Relaxed structures from a DFT study of an ordered monolayer of the carboxylic acid C11H5F17O2 (R-COOH → RCOO* + ½ H2, R = 1H,1H,2H,2H-perfluorodecyl) on bare Ru(0001)

They can include metastable forms, forms that only their symmetry keeps from distorting, and reference structures, such as a clean host or a free molecule. Many lattices were held, and may come from another functional. Learned potentials proposed many of the starting structures, and made any amorphous part.

A slab (22 C, 34 F, 8 H, 4 O and 40 Ru atoms), relaxed in rev-vdW-DF2 with the first 20 atoms held:
108
Lattice="-8.091 -4.6713 0 1.3485 -7.007 0 0 0 42" pbc="T T F"
Ru -6.742 -10.121 1
Ru -5.394 -7.786 1
Ru -2.697 -7.786 1
Ru -6.743 -5.45 1
Ru -4.045 -5.45 1
Ru -1.348 -5.45 1
Ru -5.394 -3.114 1
Ru -2.697 -3.114 1
Ru 0 -3.114 1
Ru -1.349 -0.779 1
Ru -6.743 -8.564 3.126
Ru -4.046 -8.564 3.126
Ru -5.394 -6.228 3.126
Ru -2.697 -6.228 3.126
Ru 0 -6.228 3.126
Ru -6.743 -3.893 3.126
Ru -4.046 -3.893 3.126
Ru -1.349 -3.893 3.126
Ru -2.697 -1.557 3.126
Ru 0 -1.557 3.126
Ru -6.749 -10.132 5.281
Ru -4.055 -10.118 5.276
Ru -5.392 -7.786 5.273
Ru -2.7 -7.789 5.266
Ru -0.01 -7.78 5.267
Ru -1.359 -5.459 5.275
Ru -6.74 -5.445 5.262
Ru -4.046 -5.45 5.272
Ru -2.697 -3.11 5.277
Ru -0.003 -3.121 5.275
Ru -4.055 -8.551 7.322
Ru -6.738 -8.527 7.322
Ru -5.427 -6.272 7.315
Ru -4.04 -3.881 7.346
Ru -1.323 -3.857 7.314
Ru -2.685 -1.568 7.325
Ru -0.004 -1.614 7.316
Ru -5.414 -10.901 7.371
Ru -2.723 -6.228 7.381
Ru 0.003 -6.233 7.374
O -3.985 -4.014 9.411
O 0.217 -6.298 9.46
O -2.879 -5.996 9.464
O -6.958 -4.031 9.467
C -3.5 -5.025 10.02
C -6.745 -11.034 10.054
H -5.364 -6.537 11.347
H -3.75 -7.273 11.533
H -0.796 -6.332 11.52
C -3.719 -5.099 11.508
C -6.73 -11.037 11.571
H -4.331 -4.242 11.819
H -6.393 -10.027 11.86
C -4.389 -6.438 11.855
H -7.294 -4.717 11.92
F -0.765 -1.965 11.94
H -2.743 -5.026 12.016
F -1.56 -8.448 12.124
C -0.001 -6.639 12.218
C -1.641 -1.096 12.564
H -0.11 -6.036 13.131
F -4.398 -8.893 13.249
F -6.441 -8.032 13.336
C -4.612 -6.525 13.346
C -5.161 -7.909 13.823
F -5.509 -5.555 13.753
F -3.427 -6.281 14.01
F -1.253 -3.728 14.049
C -1.58 -1.366 14.107
F -3.334 -2.975 14.211
F -0.282 -1.159 14.499
C -2.049 -2.772 14.622
F -1.021 -7.431 14.71
F -5.073 -10.506 15.274
F -7.074 -9.568 15.444
C -5.17 -8.125 15.375
F -3.88 -8.062 15.815
C -5.774 -9.493 15.86
F -5.885 -7.108 15.935
F -1.812 -5.315 16.166
C -2.003 -2.942 16.193
F -3.856 -4.447 16.302
F -0.706 -2.811 16.6
C -2.562 -4.318 16.716
F -2.744 -1.95 16.76
C -5.727 -9.683 17.422
F -6.887 -5.058 17.41
F 0.513 -6.523 17.493
F -4.428 -9.586 17.83
C -6.293 -11.055 17.934
F -6.449 -8.681 18
F -2.332 -6.877 18.245
C -2.543 -4.49 18.281
F -4.38 -6.028 18.362
F -1.259 -4.357 18.724
C -3.089 -5.876 18.778
F -3.308 -3.51 18.843
C -6.296 -11.203 19.497
F -1.202 -1.282 19.519
F -7.182 -6.55 19.681
F 0.94 -5.614 20.03
F -6.39 -3.965 19.982
C 0.006 -0.934 20.018
C -3.086 -6.079 20.33
F -3.595 -7.306 20.591
F -1.831 -6.018 20.828
F -3.849 -5.154 20.949
F -0.081 -0.881 21.366

A slab (22 C, 34 F, 8 H, 4 O and 40 Ru atoms), relaxed in rev-vdW-DF2 with the first 20 atoms held:
108
Lattice="1.3485 11.6784 0 -5.394 0 0 0 0 42" pbc="T T F"
Ru -2.697 1.557 1
Ru 0 1.557 1
Ru -4.045 3.893 1
Ru -1.348 3.893 1
Ru -2.697 6.228 1
Ru 0 6.228 1
Ru -4.045 8.564 1
Ru -1.349 8.564 1
Ru -2.697 10.9 1
Ru 0 10.9 1
Ru -4.045 0.779 3.126
Ru -1.349 0.779 3.126
Ru -2.697 3.114 3.126
Ru 0 3.114 3.126
Ru -4.045 5.45 3.126
Ru -1.349 5.45 3.126
Ru -2.697 7.786 3.126
Ru 0 7.786 3.126
Ru -4.045 10.121 3.126
Ru -1.349 10.121 3.126
Ru -1.348 8.563 5.246
Ru 0.007 1.548 5.275
Ru -2.699 1.558 5.264
Ru -4.047 3.886 5.256
Ru -1.348 3.893 5.279
Ru -2.691 6.232 5.269
Ru -0.004 6.223 5.267
Ru -4.047 8.556 5.266
Ru -2.697 10.898 5.272
Ru -0.001 10.897 5.265
Ru -1.374 0.781 7.307
Ru -2.719 3.109 7.307
Ru -4.026 5.483 7.306
Ru -2.694 7.78 7.32
Ru -0.002 7.786 7.322
Ru -1.322 10.095 7.305
Ru -4.033 0.763 7.374
Ru -0.011 3.122 7.364
Ru -1.35 5.451 7.373
Ru -4.042 10.104 7.364
O -3.796 10.204 9.45
O -3.986 0.476 9.473
O -0.164 3.277 9.452
O -1.295 5.244 9.466
C -0.74 4.252 10.049
C -3.058 11.077 10.022
H -3.163 8.683 11.317
H -1.47 10.622 11.31
C -2.562 10.771 11.417
H -0.339 2.103 11.612
C -0.744 4.236 11.559
H -2.049 2.516 11.897
H 0.253 4.584 11.89
H -1.481 4.964 11.925
C -3.212 9.524 12.025
C -1.009 2.826 12.101
H -2.687 11.656 12.057
H 1.12 9.701 12.256
F -1.184 8.786 13.02
F -3.281 6.885 13.097
C -2.502 9.12 13.299
F -0.566 0.413 13.445
C -0.774 2.78 13.594
F -4.841 3.073 13.872
C -3.153 7.901 14.02
F -2.46 1.245 14.228
C -1.103 1.4 14.242
F -1.543 3.733 14.226
F -2.473 10.175 14.184
F -4.404 8.286 14.406
F -1.33 6.593 14.822
C -2.387 7.334 15.27
F -3.839 5.462 15.409
F -4.615 0.949 15.603
C -0.554 1.21 15.697
F -0.042 10.658 15.685
F -1.912 8.377 16.005
C -3.278 6.427 16.197
F -0.729 2.375 16.381
C -1.219 0.051 16.513
F -4.269 7.189 16.749
F -1.559 4.902 16.878
F -2.434 0.478 16.955
F -3.398 10.477 17.313
C -2.501 5.749 17.384
F -4.22 4.1 17.64
C 0.981 11.272 17.755
F -1.876 6.731 18.097
F -0.63 9.562 18.167
F -5.233 0.699 18.358
C -3.414 4.927 18.366
F -2.113 2.958 18.726
C 0.145 10.477 18.821
F -4.198 5.796 19.072
F -3.706 8.706 19.269
C -2.612 4.042 19.383
F -0.666 11.355 19.483
F -1.574 4.764 19.902
C 1.011 9.718 19.881
F -4.582 2.897 20.139
F -3.482 10.59 20.424
C -3.459 3.504 20.584
F -0.747 8.239 20.588
C 0.201 9.08 21.058
F -2.716 2.598 21.261
F -3.798 4.499 21.43
F -4.334 8.378 21.832
F -0.39 10.024 21.821

A slab (40 Ru atoms), relaxed in rev-vdW-DF2 with the first 20 atoms held:
40
Lattice="1.3485 11.6784 0 -5.394 0 0 0 0 42" pbc="T T F"
Ru -2.697 1.557 1
Ru 0 1.557 1
Ru -4.045 3.893 1
Ru -1.349 3.893 1
Ru -2.697 6.228 1
Ru 0 6.228 1
Ru -4.045 8.564 1
Ru -1.349 8.564 1
Ru -2.697 10.9 1
Ru 0 10.9 1
Ru -4.045 0.779 3.126
Ru -1.349 0.779 3.126
Ru -2.697 3.114 3.126
Ru 0 3.114 3.126
Ru -4.045 5.45 3.126
Ru -1.349 5.45 3.126
Ru -2.697 7.786 3.126
Ru 0 7.786 3.126
Ru -4.045 10.121 3.126
Ru -1.349 10.121 3.126
Ru -2.695 1.558 5.261
Ru 0.002 1.558 5.261
Ru -4.043 3.894 5.262
Ru -1.346 3.894 5.262
Ru -2.695 6.229 5.261
Ru 0.002 6.23 5.262
Ru -4.043 8.565 5.262
Ru -1.346 8.565 5.261
Ru -2.694 10.901 5.261
Ru 0.002 10.901 5.262
Ru -4.042 0.781 7.333
Ru -1.348 0.783 7.334
Ru -2.694 3.117 7.334
Ru 0 3.119 7.334
Ru -4.045 5.454 7.334
Ru -1.345 5.452 7.333
Ru -2.697 7.79 7.334
Ru 0.003 7.788 7.333
Ru -4.042 10.124 7.333
Ru -1.349 10.126 7.334

A slab (22 C, 34 F, 8 H, 4 O and 40 Ru atoms), relaxed in rev-vdW-DF2 with the first 20 atoms held:
108
Lattice="-8.091 -4.6713 0 1.3485 -7.007 0 0 0 42" pbc="T T F"
Ru -6.742 -10.121 1
Ru -5.394 -7.786 1
Ru -2.697 -7.786 1
Ru -6.743 -5.45 1
Ru -4.045 -5.45 1
Ru -1.348 -5.45 1
Ru -5.394 -3.114 1
Ru -2.697 -3.114 1
Ru 0 -3.114 1
Ru -1.349 -0.779 1
Ru -6.743 -8.564 3.126
Ru -4.046 -8.564 3.126
Ru -5.394 -6.228 3.126
Ru -2.697 -6.228 3.126
Ru 0 -6.228 3.126
Ru -6.743 -3.893 3.126
Ru -4.046 -3.893 3.126
Ru -1.349 -3.893 3.126
Ru -2.697 -1.557 3.126
Ru 0 -1.557 3.126
Ru -6.752 -10.126 5.272
Ru -5.398 -7.786 5.279
Ru -2.697 -7.787 5.274
Ru -0.007 -7.782 5.273
Ru -4.045 -5.451 5.257
Ru -6.75 -5.448 5.261
Ru -1.349 -5.446 5.283
Ru -5.403 -3.12 5.26
Ru -2.692 -3.113 5.281
Ru -0.003 -3.122 5.282
Ru -6.727 -8.522 7.316
Ru -4.056 -8.539 7.319
Ru -1.347 -8.53 7.319
Ru -5.391 -6.264 7.325
Ru -2.721 -6.284 7.321
Ru -6.754 -3.901 7.347
Ru -4.046 -3.883 7.325
Ru 0.006 -1.59 7.319
Ru 0.006 -6.235 7.4
Ru -1.374 -3.881 7.396
O -5.506 -10.888 9.418
O -3.951 -3.826 9.374
O 0.32 -6.133 9.502
O -1.688 -3.923 9.505
C -6.615 -10.746 10.039
C -2.854 -3.933 10.024
H -4.711 -5.483 11.178
C -6.494 -10.387 11.503
H -6.246 -9.309 11.517
H -3.151 -6.31 11.451
C -3.031 -4.123 11.508
H -0.533 -5.557 11.736
C -3.773 -5.454 11.758
H -5.624 -10.906 11.932
H -3.635 -3.282 11.887
H -2.057 -4.102 12.012
F -0.448 -1.254 12.041
F -1.24 -7.732 12.218
C 0.327 -5.925 12.315
C 0.028 -7.387 12.66
F -3.933 -7.967 13.074
F -5.961 -7.079 13.16
C -4.107 -5.587 13.227
H 0.378 -5.338 13.242
F -5.039 -4.63 13.588
C -4.685 -6.981 13.658
F -2.975 -5.344 13.981
F -0.949 -2.995 14.144
C 0.095 -7.643 14.202
F -3.023 -2.221 14.327
F 0.051 -0.437 14.581
C -1.731 -2.033 14.724
F -0.679 -6.688 14.802
F -4.694 -9.61 15.088
C -4.705 -7.226 15.21
F -6.661 -8.605 15.286
C -5.354 -8.578 15.687
F -3.414 -7.219 15.65
F -5.382 -6.192 15.788
F -1.459 -4.567 16.274
C -1.673 -2.2 16.291
F -3.513 -3.722 16.401
F -0.373 -2.066 16.687
C -2.221 -3.576 16.817
F -1.064 -8.215 16.861
F -6.435 -4.154 17.238
C -5.307 -8.782 17.251
F 0.951 -5.647 17.304
F -4.014 -8.676 17.671
C -5.86 -10.164 17.756
F -6.043 -7.789 17.828
F -1.986 -6.125 18.33
C -2.205 -3.738 18.381
F -4.033 -5.282 18.494
F -0.923 -3.584 18.825
C -2.734 -5.128 18.882
F -2.984 -2.765 18.937
C -5.868 -10.319 19.318
F 0.508 -7.343 19.376
F -6.841 -5.686 19.468
F -4.606 -10.127 19.8
C -7.696 -4.711 19.839
F -6.696 -9.383 19.86
C -2.693 -5.335 20.433
F -3.198 -6.561 20.703
F -1.427 -5.277 20.9
F -3.441 -4.409 21.07
F -7.739 -4.666 21.189

A slab (40 Ru atoms), relaxed in rev-vdW-DF2 with the first 20 atoms held:
40
Lattice="-8.091 -4.6713 0 1.3485 -7.007 0 0 0 42" pbc="T T F"
Ru -6.742 -10.121 1
Ru -5.394 -7.786 1
Ru -2.697 -7.786 1
Ru -6.743 -5.45 1
Ru -4.045 -5.45 1
Ru -1.348 -5.45 1
Ru -5.394 -3.114 1
Ru -2.697 -3.114 1
Ru 0 -3.114 1
Ru -1.349 -0.779 1
Ru -6.743 -8.564 3.126
Ru -4.046 -8.564 3.126
Ru -5.394 -6.228 3.126
Ru -2.697 -6.228 3.126
Ru 0 -6.228 3.126
Ru -6.743 -3.893 3.126
Ru -4.046 -3.893 3.126
Ru -1.349 -3.893 3.126
Ru -2.697 -1.557 3.126
Ru 0 -1.557 3.126
Ru -6.743 -10.125 5.27
Ru -5.394 -7.789 5.269
Ru -2.698 -7.789 5.269
Ru -6.744 -5.453 5.27
Ru -4.047 -5.453 5.27
Ru -1.35 -5.453 5.27
Ru -5.394 -3.118 5.27
Ru -2.697 -3.117 5.27
Ru -0.001 -3.117 5.269
Ru -1.35 -0.782 5.269
Ru -6.743 -8.567 7.342
Ru -4.048 -8.567 7.342
Ru -5.395 -6.233 7.343
Ru -2.7 -6.232 7.342
Ru -0.001 -6.233 7.342
Ru -6.745 -3.895 7.342
Ru -4.046 -3.896 7.342
Ru -1.351 -3.895 7.343
Ru -2.698 -1.561 7.343
Ru -0.003 -1.561 7.343

A slab (11 C, 17 F, 4 H, 2 O and 24 Ru atoms), relaxed in rev-vdW-DF2 with the first 12 atoms held:
58
Lattice="-1.3485 7.007 0 -5.394 0 0 0 0 42" pbc="T T F"
Ru -5.394 1.557 1
Ru -2.697 1.557 1
Ru -4.045 3.893 1
Ru -1.349 3.893 1
Ru -5.394 6.228 1
Ru -2.697 6.228 1
Ru -4.045 0.779 3.126
Ru -1.349 0.779 3.126
Ru -5.394 3.114 3.126
Ru -2.697 3.114 3.126
Ru -4.045 5.45 3.126
Ru -1.349 5.45 3.126
Ru -5.39 1.557 5.27
Ru -2.696 1.555 5.269
Ru -4.047 3.893 5.256
Ru -1.345 3.893 5.259
Ru -5.394 6.224 5.264
Ru -2.695 6.221 5.268
Ru -4.046 0.807 7.315
Ru -1.345 0.822 7.307
Ru -5.394 3.085 7.326
Ru -2.7 3.068 7.319
Ru -4.035 5.445 7.352
Ru -1.359 5.451 7.362
O -3.835 5.489 9.425
O -1.565 5.552 9.448
C -2.708 5.599 10.017
C -2.752 5.903 11.494
F -2.817 2.968 11.573
H -3.06 6.962 11.568
H -4.672 4.881 11.681
H -1.74 5.832 11.917
C -3.76 5.053 12.277
C -3.167 3.72 12.679
F -5.027 2.224 12.766
H -4.046 5.573 13.2
F -1.999 3.928 13.397
C -4.118 2.852 13.574
F -2.503 1.096 13.696
F -6.132 6.88 14.17
F -4.795 3.692 14.418
C -3.4 1.789 14.469
C -4.372 0.746 15.142
F -2.718 2.449 15.445
F -5.462 1.399 15.636
F -3.949 6.318 15.806
F -1.177 5.078 16.022
C -5.063 6.935 16.313
C -5.997 5.858 16.981
F -3.336 0.791 17.296
F -4.321 4.181 17.324
F -1.589 6.525 17.653
F -1.393 3.066 17.88
C -5.257 4.917 17.994
C -0.782 3.899 18.749
F -4.63 5.678 18.938
F -1.719 4.533 19.485
F -5.399 3.164 19.577

A slab (11 C, 17 F, 4 H, 2 O and 24 Ru atoms), relaxed in rev-vdW-DF2 with the first 12 atoms held:
58
Lattice="-1.3485 7.007 0 -5.394 0 0 0 0 42" pbc="T T F"
Ru -5.394 1.557 1
Ru -2.697 1.557 1
Ru -4.045 3.893 1
Ru -1.349 3.893 1
Ru -5.394 6.228 1
Ru -2.697 6.228 1
Ru -4.045 0.779 3.126
Ru -1.349 0.779 3.126
Ru -5.394 3.114 3.126
Ru -2.697 3.114 3.126
Ru -4.045 5.45 3.126
Ru -1.349 5.45 3.126
Ru -5.389 1.557 5.272
Ru -2.696 1.555 5.27
Ru -4.047 3.896 5.256
Ru -1.344 3.894 5.256
Ru -5.391 6.226 5.263
Ru -2.696 6.224 5.269
Ru -4.043 0.806 7.317
Ru -1.347 0.82 7.314
Ru -5.394 3.083 7.325
Ru -2.7 3.068 7.313
Ru -1.359 5.453 7.349
Ru -4.032 5.448 7.362
O -1.554 5.445 9.421
O -3.825 5.408 9.451
C -2.681 5.362 10.017
F -4.589 0.756 11.373
C -2.644 5.114 11.505
H -2.627 4.015 11.625
H -5.893 5.379 11.676
H -3.579 5.473 11.958
F -1.3 0.747 12.064
C -1.413 5.68 12.21
C -0.05 0.203 12.303
F -4.214 2.853 13.09
H -1.374 5.262 13.225
C -4.987 0.669 13.719
F -3.724 0.166 13.915
F -0.866 2.662 13.926
C -4.976 2.204 14.023
F -0.44 0.09 14.632
F -3.451 4.715 15.027
C -4.406 2.572 15.443
F -3.113 2.145 15.504
F -5.621 4.645 15.497
C -4.406 4.101 15.792
F -5.143 1.928 16.398
F -4.386 6.714 16.819
F -2.329 5.973 17.22
C -4.108 4.39 17.312
C -3.638 5.861 17.579
F -3.134 3.545 17.76
F -5.25 4.157 18.024
C -3.764 6.328 19.065
F -1.793 0.513 19.197
F -5.058 6.477 19.42
F -3.177 5.433 19.892

A slab (11 C, 17 F, 4 H, 2 O and 24 Ru atoms), relaxed in rev-vdW-DF2 with the first 12 atoms held:
58
Lattice="-1.3485 7.007 0 -5.394 0 0 0 0 42" pbc="T T F"
Ru -5.394 1.557 1
Ru -2.697 1.557 1
Ru -4.045 3.893 1
Ru -1.349 3.893 1
Ru -5.394 6.228 1
Ru -2.697 6.228 1
Ru -4.045 0.779 3.126
Ru -1.349 0.779 3.126
Ru -5.394 3.114 3.126
Ru -2.697 3.114 3.126
Ru -4.045 5.45 3.126
Ru -1.349 5.45 3.126
Ru -5.393 1.554 5.269
Ru -2.692 1.557 5.274
Ru -4.042 3.895 5.256
Ru -1.35 3.896 5.256
Ru -5.391 6.224 5.269
Ru -2.696 6.225 5.262
Ru -4.04 0.821 7.315
Ru -1.349 0.803 7.317
Ru -5.396 3.063 7.313
Ru -2.696 3.084 7.325
Ru -4.057 5.448 7.361
Ru -1.335 5.451 7.354
O -4.26 5.374 9.441
O -1.136 5.424 9.425
C -5.4 5.314 10.016
H -0.923 3.051 10.993
H -4.572 2.99 11.368
C -5.438 4.998 11.488
C -5.528 3.465 11.643
H -6.329 5.473 11.924
H -4.535 5.384 11.982
F -1.387 0.995 12.515
F -4.627 1.089 13.059
C -5.866 3.112 13.076
C -0.48 1.578 13.368
F -1.728 3.604 13.391
F -4.966 3.705 13.933
F -3.054 6.027 14.311
C -0.835 1.179 14.844
F -6.304 6.175 14.893
F -2.086 1.654 15.119
C -2.166 6.645 15.149
F -5.326 1.78 15.671
F -3.446 4.119 16.189
C -2.551 6.285 16.634
F -1.281 4.261 16.684
F -3.815 6.746 16.869
C -2.524 4.752 16.97
F -1.678 6.916 17.471
F -3.923 2.291 18.132
F -1.751 2.271 18.487
C -2.839 4.416 18.47
C -2.913 2.888 18.798
F -4.042 4.96 18.817
F -1.863 4.948 19.261
F -3.133 2.751 20.125

A slab (24 Ru atoms), relaxed in rev-vdW-DF2 with the first 12 atoms held:
24
Lattice="-1.3485 7.007 0 -5.394 0 0 0 0 42" pbc="T T F"
Ru -5.394 1.557 1
Ru -2.697 1.557 1
Ru -4.045 3.893 1
Ru -1.349 3.893 1
Ru -5.394 6.228 1
Ru -2.697 6.228 1
Ru -4.045 0.779 3.126
Ru -1.349 0.779 3.126
Ru -5.394 3.114 3.126
Ru -2.697 3.114 3.126
Ru -4.045 5.45 3.126
Ru -1.349 5.45 3.126
Ru -5.392 1.554 5.261
Ru -2.695 1.554 5.261
Ru -4.045 3.89 5.262
Ru -1.347 3.89 5.262
Ru -5.392 6.226 5.262
Ru -2.695 6.225 5.262
Ru -4.046 0.779 7.333
Ru -1.349 0.779 7.333
Ru -5.394 3.113 7.333
Ru -2.697 3.115 7.334
Ru -4.043 5.449 7.333
Ru -1.349 5.451 7.333

A slab (11 C, 17 F, 4 H, 2 O and 28 Ru atoms), relaxed in rev-vdW-DF2 with the first 14 atoms held:
62
Lattice="-5.394 -4.6713 0 1.3485 -7.007 0 0 0 42" pbc="T T F"
Ru -4.045 -10.121 1
Ru -2.697 -7.786 1
Ru 0 -7.786 1
Ru -4.045 -5.45 1
Ru -1.348 -5.45 1
Ru -2.697 -3.114 1
Ru 0 -3.114 1
Ru -4.045 -8.564 3.126
Ru -1.348 -8.564 3.126
Ru -2.697 -6.228 3.126
Ru 0 -6.228 3.126
Ru -4.045 -3.893 3.126
Ru -1.348 -3.893 3.126
Ru 0 -1.557 3.126
Ru -4.033 -10.12 5.273
Ru -2.694 -7.789 5.266
Ru 0.004 -7.793 5.271
Ru -4.049 -5.447 5.277
Ru -1.35 -5.447 5.277
Ru -2.691 -3.111 5.264
Ru 0 -3.119 5.279
Ru -4.047 -8.572 7.33
Ru -1.358 -8.54 7.331
Ru -2.662 -6.256 7.321
Ru -0.044 -6.201 7.32
Ru -1.337 -3.909 7.329
Ru -4.037 -3.89 7.374
Ru 0.004 -1.56 7.373
O -4.159 -4.07 9.459
O 0.139 -1.387 9.456
C -4.715 -5.06 10.042
F -1.72 -4.012 11.151
C -4.789 -5.051 11.55
H -2.586 -10.067 11.801
H 0.908 -7.131 11.808
H -4.634 -6.078 11.906
F -2.222 -5.826 12.319
C -2.389 -4.452 12.27
C -3.866 -4.061 12.255
F 0.519 -3.618 12.633
H -4.197 -3.981 13.3
C -1.691 -3.853 13.533
F -1.913 -2.498 13.509
C -0.156 -4.09 13.725
F 0.065 -5.435 13.812
F -2.721 -7.861 14.242
F -2.322 -4.383 14.631
F 0.27 -2.031 14.846
C 0.43 -3.38 15.009
C -3.449 -8.327 15.297
F -3.267 -9.678 15.407
F -0.761 -7.008 15.819
F -0.273 -3.79 16.104
C -2.915 -7.661 16.622
F -3.268 -6.344 16.643
F -2.324 -2.046 16.66
C -1.361 -7.75 16.792
F -3.497 -8.292 17.684
F 0.546 -7.306 18.116
C -0.806 -7.238 18.162
F -1.167 -5.955 18.379
F -1.242 -8 19.184

A slab (11 C, 17 F, 4 H, 2 O and 28 Ru atoms), relaxed in rev-vdW-DF2 with the first 14 atoms held:
62
Lattice="-5.394 -4.6713 0 1.3485 -7.007 0 0 0 42" pbc="T T F"
Ru -4.045 -10.121 1
Ru -2.697 -7.786 1
Ru 0 -7.786 1
Ru -4.045 -5.45 1
Ru -1.348 -5.45 1
Ru -2.697 -3.114 1
Ru 0 -3.114 1
Ru -4.045 -8.564 3.126
Ru -1.348 -8.564 3.126
Ru -2.697 -6.228 3.126
Ru 0 -6.228 3.126
Ru -4.045 -3.893 3.126
Ru -1.348 -3.893 3.126
Ru 0 -1.557 3.126
Ru -4.045 -10.122 5.28
Ru -2.692 -7.795 5.262
Ru 0.001 -7.788 5.266
Ru -1.349 -5.463 5.272
Ru -4.038 -5.45 5.278
Ru -2.702 -3.115 5.271
Ru 0.008 -3.115 5.277
Ru -4.06 -8.566 7.326
Ru -1.32 -8.569 7.331
Ru -0.003 -6.226 7.331
Ru -1.298 -3.87 7.317
Ru -0.036 -1.576 7.324
Ru -2.696 -6.242 7.373
Ru -4.044 -3.897 7.374
O -2.783 -6.049 9.454
O -3.893 -4.067 9.461
C -3.29 -5.033 10.04
F -0.663 -0.891 11.252
C -3.089 -4.944 11.533
H -2.215 -4.282 11.684
H -3.293 -10.447 11.814
H -2.809 -5.934 11.911
C -4.268 -4.351 12.306
C -0.03 -0.654 12.455
F -1.737 -8.123 12.643
F -4.973 -6.551 12.913
F -0.206 -5.931 13.018
H -3.932 -4.082 13.318
C 0.262 -7.136 13.48
C -0.98 -8.043 13.78
F -1.9 -2.293 14.103
F -3.824 -8.722 14.239
F -2.408 -6.304 14.557
F 0.929 -6.922 14.658
C -1.895 -7.509 14.952
C -3.076 -8.464 15.35
F -0.63 -4.288 15.721
F -2.537 -9.636 15.805
F -1.14 -7.325 16.071
F -4.52 -6.693 16.066
C -4.021 -7.896 16.472
C 0.163 -4.154 16.824
F 0.627 -5.381 17.195
F -3.287 -7.709 17.609
F -1.233 -2.406 17.724
C -0.755 -3.643 17.985
F -1.8 -4.496 18.096
F -0.088 -3.62 19.158

A slab (11 C, 17 F, 4 H, 2 O and 28 Ru atoms), relaxed in rev-vdW-DF2 with the first 14 atoms held:
62
Lattice="-5.394 -4.6713 0 1.3485 -7.007 0 0 0 42" pbc="T T F"
Ru -4.045 -10.121 1
Ru -2.697 -7.786 1
Ru 0 -7.786 1
Ru -4.045 -5.45 1
Ru -1.348 -5.45 1
Ru -2.697 -3.114 1
Ru 0 -3.114 1
Ru -4.045 -8.564 3.126
Ru -1.348 -8.564 3.126
Ru -2.697 -6.228 3.126
Ru 0 -6.228 3.126
Ru -4.045 -3.893 3.126
Ru -1.348 -3.893 3.126
Ru 0 -1.557 3.126
Ru -4.042 -10.131 5.273
Ru -2.685 -7.786 5.274
Ru 0.003 -7.783 5.266
Ru -4.045 -5.454 5.28
Ru -1.346 -5.454 5.264
Ru -2.703 -3.11 5.274
Ru 0.001 -3.112 5.276
Ru -4.087 -8.539 7.325
Ru -2.696 -6.241 7.329
Ru -0.01 -6.207 7.334
Ru -1.313 -3.923 7.314
Ru 0.016 -1.574 7.328
Ru -1.34 -8.559 7.377
Ru -4.046 -3.898 7.375
O -1.298 -8.841 9.453
O -3.832 -3.77 9.455
C -3.1 -2.886 10.022
H -1.184 -4.563 10.567
H -2.565 -5.353 11.364
C -1.87 -4.502 11.431
C -2.646 -3.167 11.432
F 0.44 -6.248 11.762
H -2.008 -2.337 11.763
H -3.515 -3.235 12.104
C -1.031 -4.624 12.683
F -0.021 -3.676 12.669
F -1.356 -6.964 12.859
C -0.359 -6.023 12.857
F -4.728 -5.505 13.316
F -1.803 -4.379 13.8
F -3.861 -9.957 14.097
C 0.51 -6.196 14.152
F -1.191 -1.547 14.312
C -0.201 -0.612 14.353
F -3.3 -7.095 14.876
F -0.273 -5.924 15.233
C -4.82 -5.446 15.715
F -3.852 -4.487 15.779
C -4.145 -6.849 15.921
F 0.268 -3.128 15.934
F -1.841 -8.719 16.48
F -0.31 -0.587 16.737
C -3.32 -6.981 17.248
F -2.3 -6.075 17.238
C -2.682 -8.391 17.485
F -3.635 -9.343 17.592
F -4.132 -6.723 18.314
F -1.981 -8.352 18.64
